Relaxed structures: Cu2AlBS4

Films of Cu2AlBS4 with (100) faces were cut to different thicknesses. Each has the bulk's composition, and bare surfaces. The in-plane lattice was held at the bulk's, and all atoms relaxed.

Cu2AlBS4 (I-4), relaxed in HSE06:
{"group": "I-4", "cell": {"a": 5.167, "c": 9.806}, "sites": [["Al", "2b", 0, 0, 0.5], ["B", "2c", 0, 0.5, 0.25], ["Cu", "2a", 0, 0, 0], ["Cu", "2d", 0, 0.5, 0.75], ["S", "8g", 0.2143, 0.2803, 0.3637]]}

Cu2AlBS4 (I-4), relaxed in r2SCAN+rVV10:
{"group": "I-4", "cell": {"a": 5.104, "c": 9.831}, "sites": [["Al", "2b", 0, 0, 0.5], ["B", "2c", 0, 0.5, 0.25], ["Cu", "2a", 0, 0, 0], ["Cu", "2d", 0, 0.5, 0.75], ["S", "8g", 0.2199, 0.2794, 0.3638]]}

The (100) surface of Cu2AlBS4 (I-4), 5.1 Å film, relaxed in HSE06:
16
Lattice="5.1676 0 0 0 9.8055 0 0 0 17.7923" pbc="T T F"
S 1.793 2.508 6.833
S 4.656 0.76 7.193
Cu 2.557 4.524 7.545
Cu 0.07 8.399 7.796
S 1.391 6.489 8.018
B 0.391 2.218 8.064
Al 2.651 0.832 8.192
S 4.463 3.687 8.649
S 3.289 8.59 9.144
Al 5.1 5.735 9.6
B 2.193 7.12 9.728
S 1.193 1.586 9.774
Cu 2.513 3.497 9.997
Cu 0.027 9.427 10.247
S 3.096 5.663 10.599
S 0.791 7.41 10.959

The (100) surface of Cu2AlBS4 (I-4), 5.1 Å film, relaxed in PBEsol:
16
Lattice="5.0704 0 0 0 9.8545 0 0 0 17.7923" pbc="T T F"
S 1.698 2.563 6.813
S 4.524 0.734 7.138
Cu 2.428 4.539 7.571
Cu 0.293 8.616 7.841
B 0.295 2.225 8.04
S 1.415 6.536 8.045
Al 2.433 0.666 8.093
S 4.265 3.686 8.633
S 3.34 8.613 9.16
S 1.12 1.609 9.747
Al 0.102 5.593 9.7
B 2.24 7.152 9.752
Cu 2.242 3.688 9.951
Cu 0.107 9.466 10.221
S 3.082 5.661 10.654
S 0.837 7.491 10.979

The (100) surface of Cu2AlBS4 (I-4), 5.1 Å film, relaxed in r2SCAN:
16
Lattice="5.1219 0 0 0 9.8512 0 0 0 17.7923" pbc="T T F"
S 1.742 2.539 6.805
S 4.573 0.741 7.142
Cu 2.481 4.529 7.565
Cu 0.24 8.579 7.819
B 0.332 2.228 8.026
S 1.4 6.522 8.044
Al 2.521 0.72 8.117
S 4.357 3.695 8.621
S 3.326 8.621 9.171
S 1.161 1.596 9.748
Al 0.04 5.645 9.675
B 2.229 7.154 9.766
Cu 2.321 3.654 9.974
Cu 0.08 9.455 10.227
S 3.11 5.667 10.65
S 0.819 7.465 10.987

The (100) surface of Cu2AlBS4 (I-4), 5.1 Å film, relaxed in r2SCAN+rVV10:
16
Lattice="5.1035 0 0 0 9.8311 0 0 0 17.7923" pbc="T T F"
S 1.732 2.539 6.799
S 4.552 0.736 7.133
Cu 2.47 4.525 7.564
Cu 0.26 8.574 7.822
B 0.322 2.224 8.02
S 1.399 6.509 8.05
Al 2.495 0.7 8.104
S 4.331 3.687 8.619
S 3.324 8.603 9.174
S 1.153 1.594 9.743
Al 0.057 5.616 9.688
B 2.23 7.14 9.772
Cu 2.292 3.658 9.97
Cu 0.082 9.44 10.228
S 3.103 5.651 10.659
S 0.82 7.454 10.993

The (100) surface of Cu2AlBS4 (I-4), 7.6 Å film, relaxed in HSE06:
24
Lattice="5.1676 0 0 0 9.8055 0 0 0 20.3276" pbc="T T F"
S 1.004 3.568 6.242
S 4.202 1.236 6.384
B 0.045 2.532 7.338
Cu 2.323 4.496 7.701
Al 2.965 0.65 8.015
Cu 0.045 7.397 8.163
S 4.066 3.562 8.67
S 1.07 1.338 8.767
S 3.555 8.462 8.953
S 1.528 6.146 9.05
Cu 2.584 2.416 10.164
Al 0 4.798 10.164
B 2.584 7.31 10.164
Cu 0 9.66 10.164
S 3.64 6.146 11.277
S 1.613 8.462 11.374
S 4.098 1.338 11.561
S 1.101 3.562 11.658
Cu 5.123 7.397 12.165
Al 2.202 0.65 12.312
Cu 2.845 4.496 12.626
B 5.122 2.532 12.989
S 0.966 1.236 13.943
S 4.164 3.568 14.086

The (100) surface of Cu2AlBS4 (I-4), 7.6 Å film, relaxed in PBEsol:
24
Lattice="5.0704 0 0 0 9.8545 0 0 0 20.3276" pbc="T T F"
S 1.048 3.565 6.279
S 4.127 1.215 6.415
B 0.08 2.498 7.329
Cu 2.242 4.493 7.808
Al 3.073 0.78 8.23
Cu 0.122 7.552 8.338
S 3.974 3.547 8.674
S 1.04 1.328 8.804
S 3.45 8.491 8.936
S 1.513 6.157 9.02
Cu 2.535 2.431 10.164
Al 0 4.809 10.164
B 2.535 7.316 10.164
Cu 0 9.665 10.164
S 3.557 6.157 11.307
S 1.621 8.491 11.392
S 4.03 1.328 11.523
S 1.096 3.547 11.654
Cu 4.948 7.552 11.99
Al 1.998 0.78 12.098
Cu 2.829 4.493 12.52
B 4.99 2.498 12.999
S 0.943 1.215 13.912
S 4.022 3.565 14.048

The (100) surface of Cu2AlBS4 (I-4), 7.6 Å film, relaxed in r2SCAN:
24
Lattice="5.1219 0 0 0 9.8512 0 0 0 20.3276" pbc="T T F"
S 0.98 3.626 6.251
S 4.113 1.267 6.374
B 5.098 2.585 7.29
Cu 2.259 4.502 7.758
Al 2.968 0.667 8.077
Cu 0.08 7.474 8.258
S 3.989 3.565 8.688
S 1.046 1.314 8.787
S 3.515 8.488 8.942
S 1.515 6.155 9.035
Cu 2.561 2.355 10.164
Al 0 4.809 10.164
B 2.561 7.319 10.164
Cu 0 9.666 10.164
S 3.607 6.155 11.293
S 1.607 8.488 11.386
S 4.075 1.314 11.54
S 1.132 3.565 11.639
Cu 5.042 7.474 12.069
Al 2.154 0.667 12.25
Cu 2.863 4.502 12.57
B 0.024 2.585 13.038
S 1.009 1.267 13.953
S 4.142 3.626 14.076

The (100) surface of Cu2AlBS4 (I-4), 7.6 Å film, relaxed in r2SCAN+rVV10:
24
Lattice="5.1035 0 0 0 9.8311 0 0 0 20.3276" pbc="T T F"
S 0.988 3.613 6.26
S 4.111 1.253 6.375
B 5.101 2.563 7.305
Cu 2.258 4.498 7.766
Al 2.959 0.67 8.074
Cu 0.085 7.47 8.253
S 3.979 3.555 8.691
S 1.04 1.317 8.791
S 3.501 8.475 8.944
S 1.51 6.144 9.034
Cu 2.552 2.361 10.164
Al 0 4.8 10.164
B 2.552 7.305 10.164
Cu 0 9.644 10.164
S 3.594 6.144 11.294
S 1.602 8.475 11.384
S 4.064 1.317 11.536
S 1.125 3.555 11.636
Cu 5.019 7.47 12.075
Al 2.145 0.67 12.253
Cu 2.845 4.498 12.562
B 0.003 2.563 13.023
S 0.992 1.253 13.953
S 4.115 3.613 14.068

The (100) surface of Cu2AlBS4 (I-4), 10.1 Å film, relaxed in HSE06:
32
Lattice="5.1676 0 0 0 9.8055 0 0 0 22.8629" pbc="T T F"
S 1.033 3.565 6.201
S 4.219 1.242 6.338
B 0.099 2.509 7.302
Cu 2.351 4.495 7.66
Al 2.967 0.632 7.948
Cu 0.046 7.415 8.247
S 4.101 3.571 8.635
S 1.077 1.352 8.709
S 1.568 6.138 9.041
S 3.516 8.479 8.96
Cu 2.618 2.442 10.038
Al 5.152 4.856 10.106
Cu 5.117 9.738 10.075
B 2.553 7.324 10.213
S 3.755 6.236 11.269
S 1.432 8.45 11.299
S 3.997 1.333 11.594
S 1.151 3.548 11.564
B 0.031 2.421 12.649
Cu 2.634 4.836 12.788
Cu 5.134 7.344 12.825
Al 2.6 9.759 12.757
S 1.016 1.235 13.822
S 4.236 3.576 13.903
S 1.507 6.255 14.154
S 3.65 8.474 14.228
Cu 2.538 2.512 14.616
Al 4.785 5.534 14.915
Cu 0.233 9.398 15.203
B 2.485 7.412 15.561
S 3.533 6.145 16.525
S 1.55 8.468 16.662

The (100) surface of Cu2AlBS4 (I-4), 10.1 Å film, relaxed in PBEsol:
32
Lattice="5.0704 0 0 0 9.8545 0 0 0 22.8629" pbc="T T F"
S 1.102 3.603 6.267
S 4.168 1.259 6.36
B 0.171 2.486 7.304
Cu 2.298 4.503 7.814
Al 3.102 0.761 8.151
Cu 0.063 7.481 8.426
S 4.033 3.555 8.677
S 1.078 1.358 8.752
S 3.395 8.49 8.962
S 1.555 6.15 9.055
Cu 4.991 9.762 9.991
Cu 2.57 2.46 10.067
Al 5.052 4.875 10.14
B 2.492 7.344 10.26
S 3.668 6.252 11.337
S 1.335 8.496 11.288
S 3.937 1.325 11.526
S 1.201 3.569 11.575
B 0.043 2.417 12.603
Al 2.554 9.802 12.723
Cu 5.036 7.388 12.795
Cu 2.614 4.835 12.871
S 0.98 1.223 13.808
S 4.211 3.563 13.9
S 1.457 6.285 14.111
S 3.573 8.482 14.186
Cu 2.472 2.554 14.437
Al 4.504 5.688 14.712
Cu 0.237 9.43 15.049
B 2.364 7.414 15.559
S 3.438 6.186 16.503
S 1.433 8.53 16.596

The (100) surface of Cu2AlBS4 (I-4), 10.1 Å film, relaxed in r2SCAN:
32
Lattice="5.1219 0 0 0 9.8512 0 0 0 22.8629" pbc="T T F"
S 1.048 3.617 6.228
S 4.166 1.265 6.339
B 0.098 2.529 7.275
Cu 2.305 4.518 7.742
Al 3.009 0.671 8.031
Cu 0.056 7.467 8.34
S 1.074 1.35 8.73
S 4.046 3.586 8.661
S 1.552 6.157 9.042
S 3.47 8.504 8.964
Cu 2.599 2.428 10.033
Cu 5.063 9.762 10.03
Al 5.103 4.876 10.12
B 2.521 7.345 10.24
S 3.715 6.248 11.306
S 1.382 8.486 11.307
S 3.967 1.323 11.557
S 1.179 3.56 11.556
B 0.04 2.419 12.623
Al 2.58 9.801 12.743
Cu 2.62 4.837 12.832
Cu 5.084 7.354 12.83
S 1.009 1.231 13.82
S 4.213 3.578 13.899
S 1.487 6.276 14.133
S 3.636 8.511 14.202
Cu 2.505 2.541 14.523
Al 4.674 5.596 14.832
Cu 0.256 9.444 15.121
B 2.463 7.455 15.588
S 3.517 6.191 16.524
S 1.512 8.543 16.634

The (100) surface of Cu2AlBS4 (I-4), 10.1 Å film, relaxed in r2SCAN+rVV10:
32
Lattice="5.1035 0 0 0 9.8311 0 0 0 22.8629" pbc="T T F"
S 1.053 3.608 6.238
S 4.159 1.257 6.342
B 0.103 2.521 7.289
Cu 2.303 4.513 7.751
Al 2.995 0.666 8.031
Cu 0.057 7.455 8.338
S 1.068 1.35 8.741
S 4.036 3.576 8.665
S 1.547 6.144 9.045
S 3.455 8.487 8.97
Cu 2.592 2.428 10.038
Cu 5.04 9.744 10.035
Al 5.085 4.865 10.124
B 2.509 7.329 10.244
S 3.703 6.237 11.309
S 1.37 8.47 11.307
S 3.953 1.321 11.554
S 1.182 3.554 11.555
B 0.043 2.414 12.619
Al 2.57 9.781 12.739
Cu 2.615 4.829 12.827
Cu 5.064 7.343 12.825
S 1.005 1.228 13.818
S 4.2 3.571 13.893
S 1.484 6.266 14.122
S 3.62 8.491 14.198
Cu 2.495 2.539 14.525
Al 4.66 5.581 14.832
Cu 0.249 9.429 15.112
B 2.449 7.437 15.573
S 3.496 6.172 16.52
S 1.499 8.524 16.625

The (100) surface of Cu2AlBS4 (I-4), 12.7 Å film, relaxed in HSE06:
40
Lattice="5.1676 0 0 0 9.8055 0 0 0 25.3982" pbc="T T F"
S 1.341 3.383 6.023
S 4.509 0.937 6.242
B 0.683 2.02 6.865
Cu 2.331 4.48 7.657
Al 3.55 1.138 8.191
Cu 0.082 7.503 8.239
S 1.331 1.337 8.572
S 4.018 3.508 8.744
S 3.505 8.56 8.835
S 1.561 6.156 8.992
Cu 0.042 9.775 9.89
Al 5.129 4.857 10.097
B 2.623 7.393 10.119
Cu 2.543 2.533 10.245
S 3.764 6.3 11.224
S 1.466 8.495 11.223
S 4.06 1.3 11.574
S 1.098 3.602 11.615
Al 2.584 0.004 12.699
B 0 2.448 12.699
Cu 2.584 4.984 12.699
Cu 0 7.412 12.699
S 1.108 1.3 13.824
S 4.069 3.602 13.784
S 1.403 6.3 14.174
S 3.701 8.495 14.175
Cu 2.624 2.533 15.153
Al 0.039 4.857 15.301
B 2.544 7.393 15.279
Cu 5.126 9.775 15.508
S 3.606 6.156 16.407
S 1.662 8.56 16.563
S 1.149 3.508 16.654
S 3.837 1.337 16.827
Al 1.617 1.138 17.207
Cu 5.086 7.503 17.159
Cu 2.837 4.48 17.742
B 4.485 2.02 18.533
S 0.659 0.937 19.156
S 3.827 3.383 19.375

The (100) surface of Cu2AlBS4 (I-4), 12.7 Å film, relaxed in PBEsol:
40
Lattice="5.0704 0 0 0 9.8545 0 0 0 25.3982" pbc="T T F"
S 1.302 3.454 6.179
S 4.417 0.96 6.304
B 0.656 2.048 6.979
Cu 2.266 4.488 7.829
Al 3.528 1.147 8.297
Cu 0.066 7.539 8.423
S 1.283 1.338 8.688
S 3.959 3.528 8.794
S 3.4 8.598 8.881
S 1.551 6.187 9.018
Cu 0.02 9.795 9.93
Al 5.044 4.895 10.146
B 2.565 7.418 10.178
Cu 2.505 2.528 10.254
S 3.688 6.33 11.3
S 1.386 8.527 11.255
S 3.993 1.309 11.546
S 1.122 3.609 11.634
Al 2.535 0.004 12.699
B 0 2.465 12.699
Cu 2.535 4.995 12.699
Cu 0 7.452 12.699
S 3.949 3.609 13.765
S 1.078 1.309 13.852
S 1.382 6.33 14.099
S 3.684 8.527 14.143
Cu 2.566 2.528 15.145
B 2.505 7.418 15.22
Al 0.026 4.895 15.252
Cu 5.051 9.795 15.468
S 3.519 6.187 16.38
S 1.67 8.598 16.517
S 1.111 3.528 16.604
S 3.788 1.338 16.711
Cu 5.004 7.539 16.975
Al 1.542 1.147 17.101
Cu 2.804 4.488 17.569
B 4.414 2.048 18.419
S 0.654 0.96 19.094
S 3.769 3.454 19.219

The (100) surface of Cu2AlBS4 (I-4), 12.7 Å film, relaxed in r2SCAN:
40
Lattice="5.1219 0 0 0 9.8512 0 0 0 25.3982" pbc="T T F"
S 1.313 3.449 6.102
S 4.451 0.972 6.266
B 0.663 2.051 6.903
Cu 2.295 4.505 7.743
Al 3.547 1.143 8.251
Cu 0.07 7.53 8.34
S 1.309 1.336 8.62
S 3.976 3.538 8.777
S 3.458 8.59 8.854
S 1.547 6.179 9.001
Cu 0.028 9.808 9.887
Al 5.087 4.885 10.12
Cu 2.526 2.511 10.238
B 2.595 7.415 10.151
S 1.424 8.534 11.242
S 3.729 6.319 11.27
S 4.025 1.299 11.56
S 1.113 3.609 11.613
Al 2.561 0 12.699
B 0 2.462 12.699
Cu 2.561 4.988 12.699
Cu 0 7.448 12.699
S 1.097 1.299 13.839
S 4.009 3.609 13.785
S 1.393 6.319 14.128
S 3.698 8.534 14.157
Cu 2.596 2.511 15.16
B 2.527 7.415 15.248
Al 0.035 4.885 15.278
Cu 5.094 9.808 15.511
S 3.575 6.179 16.397
S 1.664 8.59 16.544
S 1.146 3.538 16.621
S 3.813 1.336 16.778
Al 1.575 1.143 17.148
Cu 5.052 7.53 17.058
Cu 2.827 4.505 17.655
B 4.459 2.051 18.495
S 0.671 0.972 19.132
S 3.809 3.449 19.296

The (100) surface of Cu2AlBS4 (I-4), 12.7 Å film, relaxed in r2SCAN+rVV10:
40
Lattice="5.1035 0 0 0 9.8311 0 0 0 25.3982" pbc="T T F"
S 1.301 3.45 6.114
S 4.431 0.965 6.273
B 0.659 2.047 6.91
Cu 2.293 4.496 7.751
Al 3.536 1.14 8.258
Cu 0.073 7.516 8.336
S 1.306 1.332 8.628
S 3.968 3.528 8.787
S 3.443 8.572 8.857
S 1.546 6.166 9.004
Cu 0.027 9.787 9.898
Al 5.074 4.877 10.126
Cu 2.517 2.505 10.246
B 2.585 7.401 10.155
S 1.413 8.515 11.244
S 3.718 6.308 11.271
S 4.014 1.295 11.561
S 1.117 3.602 11.616
B 0 2.461 12.699
Cu 2.552 4.983 12.699
Cu 0 7.432 12.699
Al 2.552 9.829 12.699
S 1.089 1.295 13.837
S 3.987 3.602 13.782
S 1.385 6.308 14.127
S 3.69 8.515 14.155
Cu 2.586 2.505 15.152
B 2.519 7.401 15.243
Al 0.029 4.877 15.272
Cu 5.076 9.787 15.5
S 3.557 6.166 16.394
S 1.661 8.572 16.541
S 1.135 3.528 16.611
S 3.798 1.332 16.77
Al 1.567 1.14 17.141
Cu 5.03 7.516 17.062
Cu 2.81 4.496 17.647
B 4.444 2.047 18.488
S 0.672 0.965 19.126
S 3.802 3.45 19.284
